Relaxed structures: Fm-3m BaSe(100) on P-3m1 La2O3(0001)

3 cells of BaSe(100) on 5 of La2O3(0001), with [001] along [1-100]; the film is strained by +2.8% and −1.0% in the plane and +0.0% along its normal. The learned potential PET-MAD placed the film on the substrate, for up to three pairs of terminations. DFT then relaxed up to 6 Å on each side of the interface, with the rest of the substrate held and the rest of the film rigid, and the same atoms of each slab alone.

The interface (18 Ba, 30 La, 45 O and 18 Se atoms), relaxed in r2SCAN+rVV10:
111
Lattice="0 6.7967 0 -9.8102 -3.3984 0 0 0 50.4" pbc="T T F"
O -5.888 -1.136 7.345
O -7.849 2.262 7.345
O -3.925 2.262 7.345
O -0.001 2.262 7.345
O -1.963 5.66 7.345
La -7.851 -2.271 7.973
La -5.889 1.127 7.973
La -1.965 1.127 7.973
La -3.927 4.525 7.973
La -0.003 4.525 7.973
O -9.808 -3.392 9.508
O -7.846 0.007 9.508
O -3.921 0.007 9.508
O -5.883 3.405 9.508
O -1.959 3.405 9.508
La -5.889 -1.135 11.003
La -7.851 2.263 11.003
La -3.927 2.263 11.003
La -0.003 2.263 11.003
La -1.965 5.662 11.003
O -7.846 -2.265 11.676
O -9.808 1.134 11.676
O -5.884 1.134 11.676
O -1.96 1.134 11.676
O -3.922 4.532 11.676
O -5.886 -1.133 13.442
O -7.848 2.266 13.442
O -3.924 2.266 13.442
O 0 2.266 13.442
O -1.962 5.664 13.442
La -7.848 -2.266 14.1
La -5.886 1.133 14.1
La -1.962 1.133 14.1
La -3.924 4.531 14.1
La 0 4.531 14.1
O -7.848 0 15.591
O -3.924 0 15.591
O 0 0 15.591
O -5.886 3.398 15.591
O -1.962 3.398 15.591
La -5.886 -1.133 17.081
La -7.848 2.266 17.081
La -3.924 2.266 17.081
La 0 2.266 17.081
La -1.962 5.664 17.081
O -7.848 -2.266 17.739
O -5.886 1.133 17.739
O -1.962 1.133 17.739
O -3.924 4.531 17.739
O 0 4.531 17.739
O -5.938 -1.158 19.485
O -7.796 2.24 19.485
O -9.758 -1.157 19.595
O -3.976 2.241 19.595
O -1.962 5.771 19.586
La -7.816 -2.354 20.239
La -5.918 1.044 20.238
La -9.779 1.157 20.174
La -1.962 1.247 20.184
La -3.955 4.556 20.174
O -1.962 3.654 21.459
O -4.308 -0.228 21.768
O -9.427 3.169 21.77
O -7.901 -0.009 21.883
O -5.832 3.39 21.881
O -1.961 1.171 22.665
La -1.961 5.632 22.851
La -9.775 -1.14 23.138
La -3.958 2.26 23.135
La -5.78 -1.246 23.475
La -7.952 2.151 23.477
O -3.663 4.449 23.893
O -0.261 4.448 23.897
O -7.96 -2.299 24.123
O -5.772 1.101 24.122
Se -1.957 1.298 26.014
Ba -1.957 4.619 26.338
Ba -8.454 -2.058 26.705
Ba -5.271 1.341 26.704
Se -8.45 1.429 26.71
Se -5.276 4.828 26.71
Se -1.956 4.691 29.787
Ba -8.505 1.331 29.925
Ba -1.956 1.3 29.864
Ba -5.218 4.73 29.924
Se -8.526 -2.067 29.968
Se -5.197 1.332 29.967
Ba -8.496 -2.078 33.206
Se -8.496 1.32 33.206
Ba -5.226 1.32 33.206
Se -1.956 1.32 33.206
Se -5.226 4.719 33.206
Ba -1.956 4.719 33.206
Se -8.496 -2.078 36.51
Ba -8.496 1.32 36.51
Se -5.226 1.32 36.51
Ba -1.956 1.32 36.51
Ba -5.226 4.719 36.51
Se -1.956 4.719 36.51
Ba -8.494 -2.074 39.821
Se -8.494 1.32 39.815
Ba -5.224 1.325 39.821
Se -1.954 1.321 39.815
Se -5.224 4.719 39.815
Ba -1.954 4.723 39.821
Ba -8.495 1.322 43.039
Ba -1.954 1.322 43.039
Ba -5.225 4.72 43.039
Se -8.494 -2.078 43.064
Se -5.224 1.321 43.064
Se -1.954 4.719 43.064

The strained slab of Fm-3m BaSe(100) alone (18 Ba and 18 Se atoms), relaxed in r2SCAN+rVV10:
36
Lattice="0 6.7967 0 -9.8102 -3.3984 0 0 0 30.24" pbc="T T F"
Ba -8.493 -2.081 6.939
Se -8.492 1.317 6.914
Ba -5.223 1.317 6.939
Se -1.952 1.317 6.914
Se -5.222 4.716 6.914
Ba -1.953 4.715 6.939
Se -8.494 -2.081 10.163
Ba -8.494 1.318 10.156
Se -5.224 1.317 10.163
Ba -1.954 1.318 10.156
Ba -5.224 4.716 10.156
Se -1.954 4.716 10.163
Ba -8.495 -2.082 13.468
Se -8.495 1.316 13.468
Ba -5.224 1.316 13.468
Se -1.954 1.316 13.468
Se -5.224 4.715 13.468
Ba -1.954 4.715 13.468
Se -8.495 -2.082 16.771
Ba -8.495 1.316 16.771
Se -5.224 1.316 16.771
Ba -1.954 1.316 16.771
Ba -5.224 4.715 16.771
Se -1.954 4.715 16.771
Ba -8.492 -2.078 20.083
Se -8.492 1.316 20.077
Ba -5.222 1.321 20.083
Se -1.952 1.316 20.077
Se -5.222 4.715 20.077
Ba -1.952 4.719 20.083
Se -8.492 -2.082 23.326
Ba -8.493 1.317 23.301
Se -5.222 1.317 23.326
Ba -1.953 1.317 23.301
Ba -5.223 4.716 23.301
Se -1.952 4.715 23.326
